Relaxed structures from a DFT study of these cases:
- WCl5 adsorbed on a full inhibitor layer of acetylacetone (enol) (bound by Hacac + NH2* → C5H7O2* + NH3; 3.4 per nm²) on amorphous Si3N4 with 4.3 NH2 and 4.3 NH per nm²
- the reaction [C5H7O2]* + WCl5 → Cl* + [C5H7O2]WCl4 at a full inhibitor layer of acetylacetone (enol) (bound by Hacac + NH2* → C5H7O2* + NH3; 3.4 per nm²) on amorphous Si3N4 with 4.3 NH2 and 4.3 NH per nm²
- the reaction N-H* + WCl5 → N-WCl4* + HCl at a full inhibitor layer of acetylacetone (enol) (bound by Hacac + NH2* → C5H7O2* + NH3; 3.4 per nm²) on amorphous Si3N4 with 4.3 NH2 and 4.3 NH per nm²
- WCl5 adsorbed on a full inhibitor layer of acetylacetone (enol) (bound by Hacac + NH2* → C5H7O2* + NH3; 3.4 per nm²), less one molecule per cell, on amorphous Si3N4 with 4.3 NH2 and 4.3 NH per nm²
- the reaction N-H* + WCl5 → N-WCl4* + HCl at a full inhibitor layer of acetylacetone (enol) (bound by Hacac + NH2* → C5H7O2* + NH3; 3.4 per nm²), less one molecule per cell, on amorphous Si3N4 with 4.3 NH2 and 4.3 NH per nm²
- the reaction [C5H7O2]* + WCl5 → Cl* + [C5H7O2]WCl4 at a full inhibitor layer of acetylacetone (enol) (bound by Hacac + NH2* → C5H7O2* + NH3; 3.4 per nm²), less one molecule per cell, on amorphous Si3N4 with 4.3 NH2 and 4.3 NH per nm²

They can include metastable forms and reference structures, such as a clean host or a free molecule. Learned potentials proposed many of the starting structures, and made any amorphous part.

A slab (C20Cl5H48N42O8Si31W, net moment 1 μB), relaxed in r2SCAN+rVV10 with the first 39 atoms held:
155
Lattice="10.7284 0 0 0.5929 10.8538 0 0 0 30" pbc="T T F"
H 2.188 4.547 6
H 5.754 2.33 6.18
H 10.494 4.261 6.169
H 3.997 7.335 6.398
H 6.981 8.052 6.417
H 3.483 2.948 6.589
H 6.258 10.457 6.727
H 5.228 4.859 6.786
Si 1.007 4.577 6.898
H 1.956 8.568 7.009
H 10.335 1.802 7.178
N 3.734 6.919 7.282
Si 5.192 1.868 7.478
N 3.711 2.662 7.536
N 8.811 6.255 7.483
H 2.967 10.382 7.474
N 5.474 0.144 7.553
H 8.732 0.884 7.606
H 11.187 8.916 7.608
N 0.959 6.191 7.706
Si 7.428 7.49 7.714
N 8.138 0.096 7.828
Si 4.791 5.75 7.882
Si 2.231 7.385 7.867
N 10.335 8.554 8.019
N 1.193 3.546 8.275
Si 10.277 6.88 8.401
N 3.258 10.443 8.433
Si 10.619 2.415 8.501
N 6.178 6.616 8.522
Si 6.697 0.455 8.707
N 6.376 2.136 8.839
Si 2.889 3.427 8.774
Si 9.291 9.658 8.783
Si 8.696 4.95 8.914
N 7.897 8.588 8.904
N 9.094 3.269 8.985
N 3.942 4.813 9.137
N 2.371 7.853 9.543
N 0.546 1.132 9.548
Si 2.267 0.798 9.611
Si 3.49 9.263 9.635
Si 7.495 3.025 9.835
N 9.796 5.968 9.785
N 7.275 4.738 9.896
N 3.069 2.274 10.006
N 4.989 8.639 10.016
Si 6.648 8.92 10.044
Si 6.428 6.201 10.216
N 7.118 10.531 10.349
N 9.661 10.513 10.313
Si 3.93 5.102 10.826
N 3.435 10.571 10.801
Si 10.547 0.247 10.885
Si 1.968 7.079 11.114
N 7.049 7.587 11.092
N 5.016 6.293 11.244
N 2.317 5.347 11.336
N 7.778 2.425 11.44
Si 10.029 5.753 11.446
Si 8.445 10.343 11.515
Si 3.675 2.454 11.617
N 4.662 3.795 11.594
Si 4.714 7.956 11.634
N 0.985 9.674 11.623
N 10.519 4.106 11.765
N 11.11 7.054 11.75
N 3.046 7.996 12.144
N 4.762 1.27 12.195
N 10.515 1.357 12.242
Si 4.406 10.7 12.248
Si 9.436 2.762 12.264
Si 1.412 4.237 12.352
Si 10.655 8.571 12.438
N 8.974 8.86 12.365
Si 6.461 1.719 12.527
H 5.118 4.059 12.457
N 8.725 6.025 12.52
Si 7.935 7.514 12.522
N 2.236 2.717 12.598
N 5.304 9.283 12.597
N 7.434 0.391 12.92
Si 2.162 9.355 12.867
Si 1.293 1.373 13.169
H 8.522 5.276 13.177
N 2.96 10.84 13.299
H 5.323 9.075 13.602
O 6.216 2.854 13.725
H 7.759 10.657 13.702
N 9.03 3.224 13.837
O 1.132 4.815 13.913
H 3.408 6.274 13.928
O 7.015 7.592 13.914
N 0.878 8.803 13.886
H 3.8 4.553 14.062
H 8.543 2.568 14.428
H 9.716 3.719 14.406
H 6.16 5.236 14.406
C 3.358 5.405 14.59
H 0.983 8.159 14.659
O 0.756 1.612 14.75
C 1.95 5.091 14.937
C 6.342 3.191 15.004
H 9.284 6.627 15.033
O 4.473 8.259 15.046
O 5.699 0.277 15.088
H 9.387 8.388 15.089
H 3.114 2.671 15.155
C 6.576 4.644 15.22
C 7.402 7.658 15.199
H 10.414 10.722 15.213
H 7.655 4.821 15.259
H 3.419 0.972 15.466
H 3.945 5.613 15.479
C 8.853 7.521 15.491
H 8.892 1.231 15.828
C 2.893 1.857 15.843
C 1.446 1.544 15.873
C 9.342 0.275 16.107
C 5.984 0.936 16.094
C 6.292 2.346 16.069
O 9.965 4.495 16.079
C 5.095 8.153 16.109
H 6.16 4.977 16.168
C 1.532 5.08 16.23
C 6.508 7.857 16.202
H 9.161 10.454 16.47
H 9.035 7.487 16.563
H 3.267 2.096 16.837
C 10.956 4.738 16.769
C 0.854 1.127 17.044
H 6.451 2.821 17.029
H 2.289 5.336 16.962
C 10.337 0.499 17.182
H 6.93 7.832 17.198
H 3.658 9.161 17.325
C 4.361 8.332 17.411
H 6.843 10.111 17.389
C 5.95 0.3 17.458
H 3.748 7.445 17.6
Cl 0.851 8.25 17.617
H 4.92 0.317 17.829
H 1.462 1.157 17.939
H 6.575 0.819 18.184
C 10.866 4.688 18.269
H 5.02 8.481 18.265
O 10.027 0.061 18.35
H 9.868 4.386 18.576
H 0.875 3.988 18.673
H 0.374 5.668 18.691
Cl 8.685 8.703 19.161
W 10.873 9.389 19.581
Cl 2.349 10.069 19.89
Cl 0.466 7.534 20.873
Cl 10.214 10.72 21.332

A slab (C20Cl5H48N42O8Si31W, net moment 1 μB), relaxed in r2SCAN+rVV10 with the first 39 atoms held:
155
Lattice="10.7284 0 0 0.5929 10.8538 0 0 0 30" pbc="T T F"
H 2.188 4.547 6
H 5.754 2.33 6.18
H 10.494 4.261 6.169
H 3.997 7.335 6.398
H 6.981 8.052 6.418
H 3.483 2.948 6.589
H 6.258 10.457 6.727
H 5.228 4.859 6.786
Si 1.007 4.577 6.898
H 1.956 8.568 7.009
H 10.335 1.802 7.178
N 3.734 6.919 7.282
Si 5.192 1.868 7.478
N 3.711 2.662 7.536
N 8.811 6.255 7.483
H 2.967 10.382 7.474
N 5.474 0.144 7.553
H 8.732 0.884 7.606
H 11.187 8.916 7.608
N 0.959 6.191 7.706
Si 7.428 7.49 7.714
N 8.138 0.096 7.828
Si 4.791 5.75 7.882
Si 2.231 7.385 7.867
N 10.335 8.554 8.019
N 1.193 3.546 8.275
Si 10.277 6.88 8.401
N 3.258 10.443 8.433
Si 10.619 2.415 8.501
N 6.178 6.616 8.522
Si 6.697 0.455 8.707
N 6.376 2.136 8.839
Si 2.889 3.427 8.774
Si 9.291 9.658 8.783
Si 8.696 4.95 8.914
N 7.897 8.588 8.904
N 9.094 3.269 8.985
N 3.942 4.813 9.137
N 2.371 7.853 9.543
N 0.545 1.132 9.55
Si 2.266 0.798 9.612
Si 3.49 9.263 9.635
Si 7.495 3.025 9.836
N 9.796 5.968 9.783
N 7.276 4.738 9.897
N 3.065 2.276 10.009
N 4.989 8.639 10.015
Si 6.648 8.921 10.044
Si 6.429 6.201 10.216
N 7.117 10.532 10.348
N 9.66 10.513 10.314
Si 3.932 5.099 10.826
N 3.433 10.57 10.803
Si 10.543 0.254 10.889
Si 1.971 7.076 11.11
N 7.049 7.587 11.093
N 5.017 6.291 11.243
N 2.318 5.345 11.335
N 7.774 2.425 11.442
Si 10.032 5.753 11.443
Si 8.443 10.345 11.515
Si 3.669 2.454 11.622
N 4.658 3.794 11.599
Si 4.716 7.955 11.632
N 0.982 9.684 11.634
N 11.112 7.056 11.739
N 10.523 4.105 11.759
N 3.047 7.993 12.14
N 4.756 1.27 12.196
N 10.508 1.363 12.245
Si 9.43 2.768 12.265
Si 1.413 4.233 12.35
Si 4.403 10.7 12.251
Si 10.657 8.567 12.431
N 8.976 8.862 12.367
Si 6.454 1.722 12.528
H 5.107 4.061 12.465
N 8.734 6.029 12.522
Si 7.939 7.514 12.521
N 2.232 2.714 12.609
N 5.305 9.284 12.592
N 7.421 0.389 12.919
Si 2.165 9.348 12.866
Si 1.287 1.369 13.183
H 8.533 5.271 13.173
N 2.958 10.835 13.304
H 5.331 9.075 13.596
O 6.225 2.862 13.72
H 7.744 10.654 13.699
N 9.027 3.276 13.826
O 1.13 4.83 13.906
H 3.493 6.159 13.868
O 7.018 7.592 13.912
N 0.887 8.77 13.884
H 3.764 4.428 14.141
H 8.45 2.709 14.425
H 9.728 3.742 14.402
H 6.118 5.252 14.411
C 3.372 5.346 14.589
H 1.019 8.063 14.597
O 0.722 1.587 14.745
C 1.94 5.145 14.922
C 6.294 3.204 15.006
O 4.461 8.183 14.996
H 9.38 8.395 15.038
O 5.651 0.285 15.083
H 9.264 6.637 15.074
H 10.4 10.459 15.087
C 6.545 4.656 15.218
H 7.625 4.828 15.234
C 7.395 7.677 15.198
H 9.036 1.152 15.283
H 3.336 1.043 15.461
H 2.952 2.758 15.512
H 3.949 5.584 15.476
C 8.847 7.556 15.494
C 9.241 0.216 15.799
C 1.325 1.446 15.918
C 2.76 1.802 16.001
C 5.923 0.946 16.091
C 6.199 2.365 16.069
O 9.958 4.575 16.057
C 5.069 8.125 16.07
H 8.907 10.571 16.075
H 6.149 4.991 16.174
C 1.494 5.266 16.202
C 6.488 7.872 16.192
H 9.032 7.575 16.567
C 10.9 4.985 16.736
H 2.242 5.561 16.926
C 10.062 0.446 17.011
C 0.639 0.978 17.01
H 3.099 1.845 17.034
H 6.33 2.84 17.035
H 6.899 7.877 17.192
C 4.299 8.333 17.347
H 3.736 9.265 17.274
H 3.55 7.543 17.442
H 6.504 10.094 17.39
C 5.948 0.322 17.458
H 6.837 0.626 18.016
H 5.091 0.675 18.04
H 1.155 0.981 17.96
O 9.536 0.09 18.118
C 10.73 5.215 18.212
H 4.917 8.345 18.244
H 9.718 4.961 18.517
H 10.942 6.26 18.46
H 0.717 4.61 18.776
Cl 1.265 8.829 18.902
Cl 8.69 8.502 19.197
W 10.268 10.076 19.906
Cl 0.493 0.848 20.5
Cl 7.967 0.6 20.637
Cl 10.533 8.98 21.866

A slab (C20Cl5H48N42O8Si31W, net moment 1 μB), relaxed in r2SCAN+rVV10 with the first 39 atoms held:
155
Lattice="10.7284 0 0 0.5929 10.8538 0 0 0 30" pbc="T T F"
H 2.188 4.547 6
H 5.754 2.33 6.18
H 10.494 4.261 6.169
H 3.997 7.335 6.398
H 6.981 8.052 6.417
H 3.483 2.948 6.589
H 6.258 10.457 6.727
H 5.228 4.859 6.786
Si 1.007 4.577 6.898
H 1.956 8.568 7.009
H 10.335 1.802 7.178
N 3.734 6.919 7.282
Si 5.192 1.868 7.478
N 3.711 2.662 7.536
N 8.811 6.255 7.483
H 2.967 10.382 7.474
N 5.474 0.144 7.553
H 8.732 0.884 7.606
H 11.187 8.916 7.608
N 0.959 6.191 7.706
Si 7.428 7.49 7.714
N 8.138 0.096 7.828
Si 4.791 5.75 7.882
Si 2.231 7.385 7.867
N 10.335 8.554 8.019
N 1.193 3.546 8.275
Si 10.277 6.88 8.401
N 3.258 10.443 8.433
Si 10.619 2.415 8.501
N 6.178 6.616 8.522
Si 6.697 0.455 8.707
N 6.376 2.136 8.839
Si 2.889 3.427 8.774
Si 9.291 9.658 8.783
Si 8.696 4.95 8.914
N 7.897 8.588 8.904
N 9.094 3.269 8.985
N 3.942 4.813 9.137
N 2.371 7.853 9.543
N 0.547 1.132 9.547
Si 2.268 0.798 9.611
Si 3.49 9.263 9.636
Si 7.495 3.025 9.836
N 9.796 5.968 9.785
N 7.275 4.738 9.896
N 3.071 2.274 10.005
N 4.988 8.641 10.019
Si 6.647 8.92 10.044
Si 6.427 6.201 10.216
N 7.117 10.531 10.349
N 9.661 10.514 10.311
Si 3.93 5.102 10.826
N 3.436 10.572 10.803
Si 10.548 0.246 10.882
Si 1.967 7.08 11.115
N 7.048 7.587 11.092
N 5.015 6.293 11.244
N 2.316 5.347 11.335
N 7.778 2.426 11.441
Si 10.027 5.754 11.447
Si 8.446 10.344 11.513
Si 3.677 2.454 11.615
N 4.663 3.796 11.594
Si 4.713 7.956 11.636
N 0.985 9.672 11.618
N 10.517 4.106 11.77
N 11.109 7.054 11.751
N 3.044 7.995 12.146
N 4.763 1.27 12.196
N 10.516 1.355 12.239
Si 9.436 2.76 12.267
Si 4.407 10.7 12.252
Si 1.413 4.238 12.351
Si 10.653 8.572 12.437
N 8.973 8.86 12.36
Si 6.463 1.719 12.53
H 5.122 4.059 12.455
N 8.722 6.025 12.52
Si 7.933 7.515 12.522
N 2.236 2.718 12.594
N 5.299 9.281 12.606
N 7.438 0.391 12.92
Si 2.16 9.356 12.866
Si 1.293 1.374 13.163
H 8.523 5.283 13.186
N 2.958 10.841 13.299
H 5.313 9.075 13.613
O 6.222 2.856 13.727
H 7.759 10.653 13.697
N 9.036 3.201 13.848
O 1.14 4.82 13.911
H 3.44 6.258 13.926
O 7.012 7.594 13.912
N 0.875 8.81 13.883
H 3.799 4.53 14.063
H 8.589 2.517 14.438
H 9.712 3.718 14.41
H 6.18 5.231 14.429
C 3.372 5.39 14.588
O 0.752 1.624 14.745
H 0.974 8.176 14.665
C 1.957 5.104 14.932
C 6.341 3.18 15.01
H 9.319 6.686 15.012
O 5.68 0.273 15.053
H 3.134 2.638 15.092
O 4.472 8.264 15.092
H 9.371 8.45 15.075
H 9.749 0.084 15.227
C 6.586 4.629 15.241
C 7.41 7.661 15.196
H 7.666 4.799 15.288
H 3.407 0.955 15.502
H 3.958 5.586 15.48
C 8.865 7.566 15.476
C 2.895 1.869 15.825
C 1.444 1.578 15.865
H 8.739 1.278 16.049
C 5.955 0.916 16.071
C 6.271 2.325 16.067
O 9.965 4.544 16.058
C 5.088 8.024 16.133
C 9.307 0.351 16.186
H 6.166 4.956 16.189
C 1.531 5.128 16.224
C 6.518 7.805 16.208
H 9.053 7.533 16.546
H 9.216 10.431 16.535
H 3.266 2.156 16.806
C 10.946 4.81 16.755
H 6.421 2.789 17.035
H 2.283 5.397 16.955
C 0.854 1.201 17.052
C 10.338 0.587 17.224
H 6.943 7.755 17.203
H 3.314 8.205 17.33
H 6.687 10.052 17.331
C 5.905 0.263 17.426
C 4.362 7.946 17.449
Cl 0.753 8.371 17.574
H 4.899 0.393 17.843
H 1.473 1.245 17.938
H 4.448 6.935 17.863
H 6.61 0.705 18.131
H 4.825 8.607 18.187
C 10.835 4.803 18.254
O 10.048 0.188 18.413
H 9.806 4.617 18.554
H 0.752 4.025 18.673
H 0.448 5.755 18.667
Cl 8.683 8.788 19.163
W 10.886 9.471 19.598
Cl 2.368 10.121 19.926
Cl 0.564 7.618 20.853
Cl 10.104 10.795 21.3

A slab (C20H48N42O8Si31), relaxed in r2SCAN+rVV10 with the first 39 atoms held:
149
Lattice="10.7284 0 0 0.5929 10.8538 0 0 0 27.5" pbc="T T F"
H 2.188 4.547 6
H 5.754 2.33 6.18
H 10.494 4.261 6.169
H 3.997 7.335 6.398
H 6.981 8.052 6.417
H 3.483 2.948 6.589
H 6.258 10.457 6.727
H 5.228 4.859 6.786
Si 1.007 4.577 6.898
H 1.956 8.568 7.009
H 10.335 1.802 7.178
N 3.734 6.919 7.282
Si 5.192 1.868 7.478
N 3.711 2.662 7.536
N 8.811 6.255 7.483
H 2.967 10.382 7.474
N 5.474 0.144 7.553
H 8.732 0.884 7.605
H 11.187 8.916 7.608
N 0.959 6.191 7.706
Si 7.428 7.49 7.714
N 8.138 0.096 7.828
Si 4.791 5.75 7.882
Si 2.231 7.385 7.867
N 10.335 8.554 8.019
N 1.193 3.546 8.275
Si 10.277 6.88 8.401
N 3.258 10.443 8.433
Si 10.619 2.415 8.501
N 6.178 6.616 8.522
Si 6.697 0.455 8.707
N 6.376 2.136 8.839
Si 2.889 3.427 8.774
Si 9.291 9.658 8.783
Si 8.696 4.95 8.914
N 7.897 8.588 8.904
N 9.094 3.269 8.985
N 3.942 4.813 9.137
N 2.371 7.853 9.543
Si 2.264 0.798 9.612
N 0.544 1.133 9.551
Si 3.49 9.264 9.635
Si 7.495 3.025 9.836
N 9.793 5.968 9.785
N 7.277 4.739 9.899
N 3.068 2.273 10.006
N 4.989 8.639 10.016
Si 6.648 8.921 10.044
Si 6.429 6.201 10.215
N 7.118 10.532 10.349
N 9.662 10.511 10.315
Si 3.933 5.098 10.825
N 3.43 10.569 10.804
Si 10.544 0.257 10.894
Si 1.969 7.075 11.108
N 7.05 7.587 11.094
N 5.017 6.291 11.245
N 2.317 5.343 11.327
N 7.773 2.427 11.443
Si 10.027 5.755 11.446
Si 8.445 10.346 11.516
Si 3.669 2.452 11.619
N 4.66 3.792 11.594
Si 4.713 7.955 11.631
N 0.979 9.684 11.639
N 11.11 7.055 11.736
N 10.516 4.107 11.765
N 3.045 7.99 12.141
N 4.756 1.267 12.197
N 10.508 1.363 12.249
Si 9.431 2.762 12.271
Si 1.413 4.227 12.335
Si 4.397 10.7 12.254
Si 10.657 8.566 12.433
N 8.975 8.863 12.372
Si 6.454 1.72 12.526
H 5.116 4.055 12.457
N 8.734 6.036 12.536
Si 7.936 7.518 12.524
N 2.231 2.712 12.6
N 5.301 9.283 12.595
N 7.426 0.391 12.918
Si 2.163 9.347 12.869
Si 1.285 1.371 13.206
H 8.527 5.276 13.183
N 2.958 10.83 13.31
H 5.327 9.083 13.598
O 6.216 2.854 13.723
H 7.766 10.664 13.709
N 9.026 3.266 13.837
H 3.528 6.145 13.845
O 1.147 4.846 13.891
O 7.003 7.599 13.918
N 0.891 8.75 13.885
H 3.777 4.406 14.085
H 9.737 3.751 14.381
H 6.163 5.235 14.404
H 8.523 2.65 14.458
C 3.403 5.321 14.553
H 1.032 8.012 14.564
O 0.731 1.636 14.74
C 1.971 5.14 14.893
C 6.333 3.19 15.006
O 4.414 8.182 15.02
H 9.319 8.504 15.034
O 5.683 0.268 15.099
H 9.275 6.74 15.091
H 9.073 0.966 15.166
C 6.578 4.643 15.219
C 7.367 7.702 15.202
H 7.657 4.821 15.254
H 3.027 2.785 15.43
H 3.991 5.53 15.44
H 10.587 10.38 15.44
H 3.314 1.054 15.505
C 8.823 7.648 15.499
C 9.308 0.224 15.927
C 1.323 1.599 15.95
C 2.782 1.88 15.987
O 9.957 4.733 16.023
C 5.965 0.935 16.098
C 6.267 2.348 16.069
C 5.016 8.013 16.081
H 6.162 4.979 16.166
C 1.538 5.254 16.18
C 6.448 7.839 16.196
H 8.99 10.566 16.234
H 9.008 7.682 16.57
C 10.944 4.996 16.709
H 2.305 5.498 16.906
H 3.137 1.984 17.011
H 6.432 2.819 17.031
C 9.946 0.854 17.136
C 0.597 1.325 17.057
H 6.851 7.827 17.201
H 3.194 8.199 17.191
C 4.243 7.979 17.38
H 6.352 10.118 17.414
C 5.985 0.324 17.474
H 4.337 6.993 17.846
H 6.968 0.476 17.933
H 1.088 1.447 18.015
H 5.253 0.826 18.113
H 4.647 8.699 18.096
O 9.345 0.892 18.207
C 10.823 5.053 18.213
H 9.786 4.914 18.508
H 0.475 6.003 18.598
H 0.7 4.259 18.658

A slab (C20Cl5H48N42O8Si31W, net moment 1 μB), relaxed in r2SCAN+rVV10 with the first 39 atoms held:
155
Lattice="10.7284 0 0 0.5929 10.8538 0 0 0 30" pbc="T T F"
H 2.188 4.547 6
H 5.754 2.33 6.18
H 10.494 4.261 6.169
H 3.997 7.335 6.398
H 6.981 8.052 6.417
H 3.483 2.948 6.589
H 6.258 10.457 6.727
H 5.228 4.859 6.786
Si 1.007 4.577 6.898
H 1.956 8.568 7.009
H 10.335 1.802 7.178
N 3.734 6.919 7.282
Si 5.192 1.868 7.478
N 3.711 2.662 7.536
N 8.811 6.255 7.483
H 2.967 10.382 7.474
N 5.474 0.144 7.553
H 8.732 0.884 7.606
H 11.187 8.916 7.608
N 0.959 6.191 7.706
Si 7.428 7.49 7.714
N 8.138 0.096 7.828
Si 4.791 5.75 7.882
Si 2.231 7.385 7.867
N 10.335 8.554 8.019
N 1.193 3.546 8.275
Si 10.277 6.88 8.401
N 3.258 10.443 8.433
Si 10.619 2.415 8.501
N 6.178 6.616 8.522
Si 6.697 0.455 8.707
N 6.376 2.136 8.839
Si 2.889 3.427 8.774
Si 9.291 9.658 8.783
Si 8.696 4.95 8.914
N 7.897 8.588 8.904
N 9.094 3.269 8.985
N 3.942 4.813 9.137
N 2.371 7.853 9.543
Si 2.268 0.797 9.615
N 0.548 1.14 9.557
Si 3.489 9.264 9.638
Si 7.496 3.024 9.839
N 9.789 5.969 9.786
N 7.276 4.738 9.898
N 3.079 2.27 9.999
N 4.987 8.639 10.024
Si 6.646 8.919 10.044
Si 6.427 6.199 10.216
N 7.115 10.53 10.347
N 9.661 10.521 10.311
Si 3.933 5.096 10.825
N 3.432 10.57 10.809
Si 10.541 0.265 10.894
Si 1.967 7.069 11.103
N 7.05 7.585 11.092
N 5.015 6.29 11.245
N 2.314 5.34 11.316
N 7.774 2.426 11.446
Si 10.021 5.753 11.449
Si 8.444 10.348 11.51
Si 3.675 2.452 11.611
N 4.663 3.794 11.605
Si 4.703 7.948 11.638
N 0.974 9.69 11.632
N 11.107 7.054 11.728
N 10.508 4.107 11.77
N 3.036 7.986 12.138
N 4.756 1.268 12.195
N 10.504 1.363 12.259
Si 9.425 2.768 12.288
Si 1.412 4.231 12.329
Si 4.396 10.701 12.267
Si 10.654 8.565 12.416
N 8.975 8.863 12.355
Si 6.457 1.718 12.528
H 5.087 4.07 12.481
N 8.731 6.038 12.542
Si 7.937 7.521 12.518
N 2.229 2.714 12.574
N 5.282 9.27 12.611
N 7.424 0.383 12.915
Si 2.158 9.347 12.854
Si 1.29 1.386 13.2
H 8.553 5.314 13.235
N 2.945 10.831 13.315
H 5.328 9.088 13.614
O 6.304 2.838 13.743
H 7.732 10.65 13.689
N 9.026 3.242 13.863
O 1.154 4.885 13.864
H 3.702 5.778 13.904
O 7.016 7.599 13.919
N 0.891 8.732 13.876
H 3.654 4.045 14.322
H 9.704 3.797 14.379
H 8.608 2.569 14.489
H 1.064 7.932 14.474
C 3.405 5.052 14.667
H 6.179 5.205 14.651
O 5.374 0.202 14.842
C 1.945 5.123 14.905
H 9.456 7.276 14.93
C 6.069 3.11 15.026
O 4.412 7.934 15.088
H 9.13 9.005 15.073
Cl 0.798 1.83 15.153
C 7.396 7.78 15.189
C 6.51 4.481 15.4
H 7.603 4.528 15.423
C 8.843 8.016 15.446
H 3.956 5.261 15.577
C 4.959 0.953 15.727
O 9.839 5.148 15.815
C 5.448 2.3 15.924
H 0.822 9.642 15.942
C 1.443 5.421 16.136
C 5.057 7.758 16.122
C 6.499 7.767 16.208
H 2.947 1.01 16.352
H 6.137 4.768 16.38
C 10.783 5.456 16.542
H 9.056 7.952 16.512
H 4.314 10.284 16.572
C 3.868 0.505 16.659
H 5.239 2.755 16.884
H 2.177 5.623 16.905
H 7.705 10.432 16.924
C 1.039 9.771 17.013
H 1.865 10.481 17.072
H 6.918 7.796 17.207
O 9.435 0.608 17.287
H 3.271 7.66 17.301
C 4.343 7.55 17.44
H 1.33 8.815 17.444
H 4.06 0.799 17.692
C 10.568 10.296 17.681
H 4.563 6.552 17.833
C 10.531 5.9 17.965
C 7.45 10.467 17.985
H 9.47 6.08 18.128
H 6.435 10.108 18.125
H 0.384 6.793 18.211
H 4.7 8.255 18.195
H 6.924 0.659 18.291
Cl 8.599 3.046 18.462
Cl 0.935 2.348 18.567
H 10.859 5.112 18.648
C 8.361 9.586 18.783
C 9.865 9.775 18.788
W 9.76 1.155 19.137
O 7.951 8.629 19.401
H 10.355 9.025 19.397
Cl 0.523 0.207 20.669
Cl 8.27 1.082 20.876

A molecule (C5Cl4H7O2W, net moment 1 μB), relaxed in r2SCAN+rVV10:
19
C5Cl4H7O2W
C -1.504 -2.246 0.619
C -1.244 -1.096 -0.309
O -2.039 -0.694 -1.12
C 0.166 -0.547 -0.247
C 0.568 0.575 -0.958
C 1.766 0.737 -1.806
O -0.241 1.636 -0.798
H -0.917 -3.11 0.297
H -2.56 -2.501 0.6
H -1.186 -1.994 1.632
H 0.928 -1.294 -0.041
H 2.145 1.755 -1.778
H 2.545 0.033 -1.521
H 1.458 0.502 -2.831
W -0.012 1.466 1.122
Cl 0.646 0.07 2.81
Cl 2.225 2.147 1.049
Cl -0.544 3.618 1.634
Cl -2.201 0.943 1.647

A slab (C15Cl5H43N43O6Si31W, net moment 1 μB), relaxed in r2SCAN+rVV10 with the first 39 atoms held:
144
Lattice="10.7284 0 0 0.5929 10.8538 0 0 0 27.5" pbc="T T F"
H 2.188 4.547 6
H 5.754 2.33 6.18
H 10.494 4.261 6.169
H 3.997 7.335 6.398
H 6.981 8.052 6.417
H 3.483 2.948 6.589
H 6.258 10.457 6.727
H 5.228 4.859 6.786
Si 1.007 4.577 6.898
H 1.956 8.568 7.009
H 10.335 1.802 7.178
N 3.734 6.919 7.282
Si 5.192 1.868 7.478
N 3.711 2.662 7.536
N 8.811 6.255 7.483
H 2.967 10.382 7.474
N 5.474 0.144 7.553
H 8.732 0.884 7.605
H 11.187 8.916 7.608
N 0.959 6.191 7.706
Si 7.428 7.49 7.714
N 8.138 0.096 7.828
Si 4.791 5.75 7.882
Si 2.231 7.385 7.867
N 10.335 8.554 8.019
N 1.193 3.546 8.275
Si 10.277 6.88 8.401
N 3.258 10.443 8.433
Si 10.619 2.415 8.501
N 6.178 6.616 8.522
Si 6.697 0.455 8.707
N 6.376 2.136 8.839
Si 2.889 3.427 8.774
Si 9.291 9.658 8.783
Si 8.696 4.95 8.914
N 7.897 8.588 8.904
N 9.094 3.269 8.985
N 3.942 4.813 9.137
N 2.371 7.853 9.543
Si 2.254 0.795 9.611
N 0.532 1.127 9.551
Si 3.485 9.263 9.634
Si 7.502 3.026 9.839
N 9.797 5.962 9.788
N 7.276 4.739 9.895
N 3.055 2.267 10.005
N 4.986 8.644 10.012
Si 6.645 8.919 10.038
Si 6.428 6.2 10.215
N 7.106 10.531 10.344
N 9.648 10.503 10.325
Si 3.933 5.098 10.825
N 3.418 10.567 10.804
Si 10.529 0.256 10.897
Si 1.965 7.078 11.107
N 7.05 7.589 11.091
N 5.015 6.295 11.236
N 2.315 5.35 11.319
N 7.805 2.449 11.452
Si 10.027 5.761 11.453
Si 8.421 10.342 11.521
Si 3.668 2.449 11.615
N 4.648 3.788 11.576
Si 4.709 7.955 11.623
N 11.104 7.066 11.736
N 0.966 9.693 11.657
N 10.527 4.126 11.815
N 3.041 7.994 12.137
N 4.747 1.268 12.227
N 10.505 1.369 12.249
Si 4.393 10.7 12.246
Si 9.442 2.778 12.293
H 5.147 3.976 12.446
Si 1.437 4.247 12.358
Si 10.643 8.568 12.446
N 8.955 8.865 12.401
Si 6.459 1.788 12.539
N 8.726 6.038 12.534
Si 7.912 7.513 12.536
N 2.232 2.713 12.608
N 5.292 9.28 12.6
N 7.379 0.396 12.908
Si 2.157 9.341 12.876
Si 1.295 1.366 13.176
H 8.551 5.31 13.221
N 2.955 10.83 13.313
H 5.236 9.038 13.597
H 7.723 10.654 13.689
N 6.193 2.956 13.764
H 3.694 6.153 13.772
N 9.042 3.25 13.89
O 1.262 4.883 13.91
O 6.945 7.545 13.908
N 0.89 8.737 13.895
H 6.984 3.509 14.068
H 3.889 4.419 14.058
H 9.74 3.768 14.426
H 8.604 2.582 14.509
C 3.552 5.357 14.506
H 5.624 2.675 14.552
H 1.045 7.984 14.555
O 0.683 1.597 14.709
H 8.896 0.529 14.781
C 2.117 5.24 14.871
H 9.327 8.183 15.014
O 4.331 8.323 15.011
C 7.276 7.651 15.206
H 9.048 6.457 15.261
H 4.169 5.569 15.376
H 2.908 2.773 15.475
C 8.71 7.455 15.549
H 10.771 10.405 15.455
C 9.283 0.112 15.715
C 1.081 1.782 15.949
H 3.065 1.12 16.044
O 10.171 4.709 16.036
C 1.686 5.47 16.143
C 4.958 8.242 16.072
H 9.11 10.304 16.119
Cl 6 0.539 16.182
C 2.513 2.057 16.196
C 6.365 7.922 16.179
H 8.873 7.58 16.617
C 9.567 1.168 16.721
C 0.365 5.212 16.677
H 2.442 5.803 16.843
C 0.123 1.714 16.936
H 2.701 2.401 17.21
H 6.771 7.957 17.181
H 3.205 8.713 17.205
Cl 6.399 3.54 17.331
C 4.261 8.516 17.379
O 8.614 1.521 17.497
H 0.339 2.14 17.907
H 4.725 9.381 17.864
C 10.891 5.561 18.132
H 4.382 7.675 18.068
W 6.79 1.425 18.239
H 11.044 6.632 18.29
H 9.888 5.279 18.445
H 0.903 5.05 18.755
Cl 7.927 10.094 18.852
Cl 4.666 1.183 19.092
Cl 7.516 2.337 20.198
